Relaxed crystal structures

BaCaLaBiO6 (P42/nnm), relaxed in r2SCANh:
{"group": "P4_2/nnm", "origin": 2, "cell": {"a": 8.524, "c": 8.4}, "sites": [["Ba", "4c", 0.25, 0.25, 0.25], ["Ca", "4e", 0, 0, 0.5], ["La", "2a", 0.25, 0.75, 0.25], ["La", "2b", 0.75, 0.25, 0.25], ["Bi", "4f", 0, 0, 0], ["O", "8m", 0.0524, 0.9476, 0.2372], ["O", "16n", 0.0079, 0.7386, 0.5547]]}

Ba8Ca8La8Bi7AsO48 (C2/m), relaxed in r2SCANh:
{"group": "C2/m", "cell": {"a": 20.618, "b": 12.013, "c": 11.913, "beta": 125.29}, "sites": [["Ba", "8j", 0.121, 0.2557, 0.6186], ["Ba", "8j", 0.126, 0.2504, 0.1259], ["Ca", "4i", 0.2509, 0, 0.744], ["Ca", "4i", 0.2519, 0, 0.2599], ["Ca", "8j", 0.0002, 0.2453, 0.2519], ["La", "4i", 0.1243, 0, 0.3748], ["La", "4i", 0.1515, 0, 0.9002], ["La", "4i", 0.375, 0, 0.1328], ["La", "4i", 0.4054, 0, 0.6468], ["Bi", "2a", 0, 0, 0], ["Bi", "2b", 0, 0.5, 0], ["Bi", "2c", 0, 0, 0.5], ["Bi", "4e", 0.25, 0.25, 0], ["Bi", "4f", 0.25, 0.25, 0.5], ["As", "2d", 0, 0.5, 0.5], ["O", "4i", 0.1185, 0, 0.061], ["O", "4i", 0.1183, 0, 0.6754], ["O", "4i", 0.3833, 0, 0.8299], ["O", "4i", 0.392, 0, 0.4222], ["O", "8j", 0.0149, 0.3942, 0.6289], ["O", "8j", 0.0259, 0.3874, 0.8954], ["O", "8j", 0.031, 0.1172, 0.4105], ["O", "8j", 0.0314, 0.1179, 0.152], ["O", "8j", 0.1314, 0.2027, 0.878], ["O", "8j", 0.1318, 0.3093, 0.3846], ["O", "8j", 0.2178, 0.1285, 0.3521], ["O", "8j", 0.2184, 0.1334, 0.5886], ["O", "8j", 0.2237, 0.3804, 0.0833], ["O", "8j", 0.227, 0.3752, 0.8596]]}

Ba8Ca7La8Bi8ZnO48 (C2/m), relaxed in r2SCANh:
{"group": "C2/m", "cell": {"a": 20.674, "b": 12.002, "c": 11.988, "beta": 125.4}, "sites": [["Ba", "8j", 0.122, 0.2554, 0.6207], ["Ba", "8j", 0.1236, 0.2506, 0.1243], ["Ca", "2a", 0, 0, 0], ["Ca", "2b", 0, 0.5, 0], ["Ca", "2c", 0, 0, 0.5], ["Ca", "4e", 0.25, 0.25, 0], ["Ca", "4f", 0.25, 0.25, 0.5], ["La", "4i", 0.0964, 0, 0.8457], ["La", "4i", 0.1334, 0, 0.386], ["La", "4i", 0.3682, 0, 0.1207], ["La", "4i", 0.4056, 0, 0.6493], ["Bi", "4i", 0.2504, 0, 0.2496], ["Bi", "4i", 0.2506, 0, 0.751], ["Bi", "8j", 0.0003, 0.2512, 0.2527], ["Zn", "2d", 0, 0.5, 0.5], ["O", "4i", 0.1325, 0, 0.0746], ["O", "4i", 0.1329, 0, 0.6919], ["O", "4i", 0.3679, 0, 0.8077], ["O", "4i", 0.3716, 0, 0.4216], ["O", "8j", 0.0184, 0.3819, 0.6475], ["O", "8j", 0.0213, 0.1256, 0.1574], ["O", "8j", 0.0237, 0.1238, 0.3885], ["O", "8j", 0.0236, 0.3776, 0.8847], ["O", "8j", 0.1178, 0.2031, 0.8622], ["O", "8j", 0.1186, 0.2993, 0.3688], ["O", "8j", 0.2164, 0.1171, 0.5962], ["O", "8j", 0.2155, 0.3836, 0.0941], ["O", "8j", 0.2184, 0.3828, 0.8397], ["O", "8j", 0.2189, 0.1165, 0.3397]]}

Ba8Ca7La8Bi8ZnO48 (C2/m), relaxed in HSE06:
{"group": "C2/m", "cell": {"a": 20.707, "b": 11.998, "c": 11.985, "beta": 125.3}, "sites": [["Ba", "8j", 0.1217, 0.2562, 0.6201], ["Ba", "8j", 0.1234, 0.2508, 0.1243], ["Ca", "2a", 0, 0, 0], ["Ca", "2b", 0, 0.5, 0], ["Ca", "2c", 0, 0, 0.5], ["Ca", "4e", 0.25, 0.25, 0], ["Ca", "4f", 0.25, 0.25, 0.5], ["La", "4i", 0.0946, 0, 0.8439], ["La", "4i", 0.1339, 0, 0.3868], ["La", "4i", 0.3676, 0, 0.1196], ["La", "4i", 0.4075, 0, 0.6513], ["Bi", "4i", 0.25, 0, 0.2492], ["Bi", "4i", 0.2506, 0, 0.751], ["Bi", "8j", 0.0003, 0.2511, 0.2526], ["Zn", "2d", 0, 0.5, 0.5], ["O", "4i", 0.1331, 0, 0.0732], ["O", "4i", 0.1337, 0, 0.6943], ["O", "4i", 0.3672, 0, 0.8058], ["O", "4i", 0.37, 0, 0.4226], ["O", "8j", 0.0187, 0.3815, 0.648], ["O", "8j", 0.0215, 0.1258, 0.1576], ["O", "8j", 0.024, 0.1239, 0.3885], ["O", "8j", 0.0237, 0.3774, 0.8846], ["O", "8j", 0.1172, 0.2025, 0.8616], ["O", "8j", 0.118, 0.2999, 0.3685], ["O", "8j", 0.2144, 0.3838, 0.0935], ["O", "8j", 0.2155, 0.117, 0.5959], ["O", "8j", 0.2173, 0.1164, 0.3375], ["O", "8j", 0.2173, 0.383, 0.8381]]}

Ba8Ca7La8Bi8SnO48 (C2/m), relaxed in r2SCANh:
{"group": "C2/m", "cell": {"a": 20.727, "b": 12.065, "c": 12.015, "beta": 125.38}, "sites": [["Ba", "8j", 0.1255, 0.2481, 0.6244], ["Ba", "8j", 0.1252, 0.2492, 0.1241], ["Ca", "2a", 0, 0, 0], ["Ca", "2b", 0, 0.5, 0], ["Ca", "2c", 0, 0, 0.5], ["Ca", "4e", 0.25, 0.25, 0], ["Ca", "4f", 0.25, 0.25, 0.5], ["La", "4i", 0.0967, 0, 0.3468], ["La", "4i", 0.1228, 0, 0.8697], ["La", "4i", 0.3458, 0, 0.0967], ["La", "4i", 0.3744, 0, 0.6308], ["Bi", "4i", 0.2497, 0, 0.7465], ["Bi", "4i", 0.2522, 0, 0.259], ["Bi", "8j", 0.0008, 0.2555, 0.7493], ["Sn", "2d", 0, 0.5, 0.5], ["O", "4i", 0.1319, 0, 0.5769], ["O", "4i", 0.133, 0, 0.1879], ["O", "4i", 0.3672, 0, 0.9223], ["O", "4i", 0.3771, 0, 0.3287], ["O", "8j", 0.0245, 0.1241, 0.8881], ["O", "8j", 0.0245, 0.3799, 0.4044], ["O", "8j", 0.0294, 0.121, 0.6661], ["O", "8j", 0.0357, 0.3749, 0.1699], ["O", "8j", 0.1186, 0.1966, 0.3775], ["O", "8j", 0.1205, 0.3066, 0.8766], ["O", "8j", 0.2175, 0.3818, 0.5951], ["O", "8j", 0.2191, 0.3815, 0.3386], ["O", "8j", 0.2231, 0.1123, 0.8498], ["O", "8j", 0.2303, 0.1129, 0.107]]}

Ba8Ca7La8Bi8CdO48 (C2/m), relaxed in r2SCANh:
{"group": "C2/m", "cell": {"a": 20.71, "b": 12.033, "c": 12.027, "beta": 125.45}, "sites": [["Ba", "8j", 0.1243, 0.2522, 0.6237], ["Ba", "8j", 0.1252, 0.251, 0.1253], ["Ca", "2a", 0, 0, 0], ["Ca", "2b", 0, 0.5, 0], ["Ca", "2c", 0, 0, 0.5], ["Ca", "4e", 0.25, 0.25, 0], ["Ca", "4f", 0.25, 0.25, 0.5], ["La", "4i", 0.1253, 0, 0.3758], ["La", "4i", 0.1523, 0, 0.9013], ["La", "4i", 0.3748, 0, 0.1265], ["La", "4i", 0.4042, 0, 0.6523], ["Bi", "4i", 0.2492, 0, 0.2531], ["Bi", "4i", 0.2498, 0, 0.7453], ["Bi", "8j", 0.0004, 0.2455, 0.2501], ["Cd", "2d", 0, 0.5, 0.5], ["O", "4i", 0.1319, 0, 0.0779], ["O", "4i", 0.132, 0, 0.6851], ["O", "4i", 0.3684, 0, 0.4218], ["O", "4i", 0.3683, 0, 0.8134], ["O", "8j", 0.0253, 0.3757, 0.888], ["O", "8j", 0.0254, 0.3777, 0.663], ["O", "8j", 0.0313, 0.129, 0.1631], ["O", "8j", 0.0306, 0.1293, 0.399], ["O", "8j", 0.1183, 0.1965, 0.8679], ["O", "8j", 0.1179, 0.3035, 0.3686], ["O", "8j", 0.2192, 0.1183, 0.34], ["O", "8j", 0.2187, 0.1185, 0.598], ["O", "8j", 0.2247, 0.3875, 0.0986], ["O", "8j", 0.2247, 0.3873, 0.8509]]}

Ba8Ca8La8Bi7NbO48 (C2/m), relaxed in r2SCANh:
{"group": "C2/m", "cell": {"a": 20.674, "b": 12.048, "c": 11.99, "beta": 125.42}, "sites": [["Ba", "8j", 0.1221, 0.2518, 0.6209], ["Ba", "8j", 0.1236, 0.2501, 0.1235], ["Ca", "4i", 0.2505, 0, 0.7508], ["Ca", "4i", 0.2508, 0, 0.2515], ["Ca", "8j", 0.0006, 0.2511, 0.7495], ["La", "4i", 0.0963, 0, 0.8463], ["La", "4i", 0.1324, 0, 0.383], ["La", "4i", 0.3679, 0, 0.12], ["La", "4i", 0.4043, 0, 0.6504], ["Bi", "2a", 0, 0, 0], ["Bi", "2b", 0, 0.5, 0], ["Bi", "2c", 0, 0, 0.5], ["Bi", "4e", 0.25, 0.25, 0], ["Bi", "4f", 0.25, 0.25, 0.5], ["Nb", "2d", 0, 0.5, 0.5], ["O", "4i", 0.1185, 0, 0.6673], ["O", "4i", 0.1187, 0, 0.0696], ["O", "4i", 0.3822, 0, 0.8308], ["O", "4i", 0.3861, 0, 0.4304], ["O", "8j", 0.0198, 0.3887, 0.64], ["O", "8j", 0.0224, 0.1144, 0.1489], ["O", "8j", 0.0224, 0.1142, 0.396], ["O", "8j", 0.0234, 0.3862, 0.8964], ["O", "8j", 0.1325, 0.1921, 0.8824], ["O", "8j", 0.1322, 0.3084, 0.3845], ["O", "8j", 0.2162, 0.3716, 0.0816], ["O", "8j", 0.2168, 0.129, 0.3505], ["O", "8j", 0.2174, 0.13, 0.5848], ["O", "8j", 0.2167, 0.3701, 0.8488]]}

BaCaLaBiO6 (Cmme), no spin, relaxed in r2SCANh:
{"group": "Cmme", "cell": {"a": 12.034, "b": 12.058, "c": 8.439}, "sites": [["Ba", "8l", 0.25, 0, 0.247], ["Ca", "4c", 0, 0, 0], ["Ca", "4f", 0.25, 0.25, 0.5], ["La", "4g", 0, 0.25, 0.1924], ["La", "4g", 0, 0.25, 0.7342], ["Bi", "4d", 0, 0, 0.5], ["Bi", "4e", 0.25, 0.25, 0], ["O", "8m", 0, 0.0582, 0.265], ["O", "8n", 0.2006, 0.25, 0.2366], ["O", "16o", 0.1167, 0.1206, 0.5661], ["O", "16o", 0.1239, 0.1359, 0.9547]]}

Ba8Ca8La8Bi7SbO48 (C2/m), relaxed in r2SCANh:
{"group": "C2/m", "cell": {"a": 20.67, "b": 12.043, "c": 11.989, "beta": 125.38}, "sites": [["Ba", "8j", 0.1223, 0.2524, 0.6207], ["Ba", "8j", 0.1235, 0.2499, 0.1234], ["Ca", "4i", 0.2501, 0, 0.7501], ["Ca", "4i", 0.251, 0, 0.2513], ["Ca", "8j", 0.0005, 0.2514, 0.7489], ["La", "4i", 0.0962, 0, 0.8461], ["La", "4i", 0.1324, 0, 0.3828], ["La", "4i", 0.3671, 0, 0.118], ["La", "4i", 0.4044, 0, 0.6511], ["Bi", "2a", 0, 0, 0], ["Bi", "2b", 0, 0.5, 0], ["Bi", "2c", 0, 0, 0.5], ["Bi", "4e", 0.25, 0.25, 0], ["Bi", "4f", 0.25, 0.25, 0.5], ["Sb", "2d", 0, 0.5, 0.5], ["O", "4i", 0.1183, 0, 0.6674], ["O", "4i", 0.1187, 0, 0.0699], ["O", "4i", 0.3821, 0, 0.8311], ["O", "4i", 0.3859, 0, 0.428], ["O", "8j", 0.0187, 0.3887, 0.6387], ["O", "8j", 0.0222, 0.1145, 0.1489], ["O", "8j", 0.0226, 0.1141, 0.3961], ["O", "8j", 0.0234, 0.3862, 0.8962], ["O", "8j", 0.1324, 0.1925, 0.8818], ["O", "8j", 0.1323, 0.3082, 0.3833], ["O", "8j", 0.2163, 0.3716, 0.0821], ["O", "8j", 0.2169, 0.1297, 0.5838], ["O", "8j", 0.2171, 0.3702, 0.8498], ["O", "8j", 0.2176, 0.1291, 0.3507]]}

Ba7SrCa8La8Bi8O48 (F222), relaxed in r2SCANh:
{"group": "F222", "cell": {"a": 16.886, "b": 16.958, "c": 17.132}, "sites": [["Ba", "4a", 0, 0, 0], ["Ba", "4b", 0, 0, 0.5], ["Ba", "4c", 0.25, 0.25, 0.25], ["Ba", "8e", 0.2552, 0, 0], ["Ba", "8j", 0.5065, 0.25, 0.25], ["Sr", "4d", 0.25, 0.25, 0.75], ["Ca", "16k", 0.1252, 0.1237, 0.3732], ["Ca", "16k", 0.125, 0.1271, 0.8759], ["La", "8f", 0, 0.2581, 0], ["La", "8g", 0, 0, 0.236], ["La", "8h", 0.25, 0.25, 0.0131], ["La", "8i", 0.25, 0.5072, 0.25], ["Bi", "16k", 0.125, 0.1253, 0.1247], ["Bi", "16k", 0.1258, 0.1257, 0.6265], ["O", "16k", 0.0055, 0.1456, 0.6021], ["O", "16k", 0.0076, 0.1539, 0.0976], ["O", "16k", 0.0944, 0.118, 0.2432], ["O", "16k", 0.0959, 0.0057, 0.1228], ["O", "16k", 0.1021, 0.0989, 0.7444], ["O", "16k", 0.1155, 0.0066, 0.6056], ["O", "16k", 0.1397, 0.2436, 0.6499], ["O", "16k", 0.1457, 0.1514, 0.5071], ["O", "16k", 0.1546, 0.2446, 0.1262], ["O", "16k", 0.1561, 0.1326, 0.0061], ["O", "16k", 0.2422, 0.0971, 0.1518], ["O", "16k", 0.2456, 0.1064, 0.6512]]}
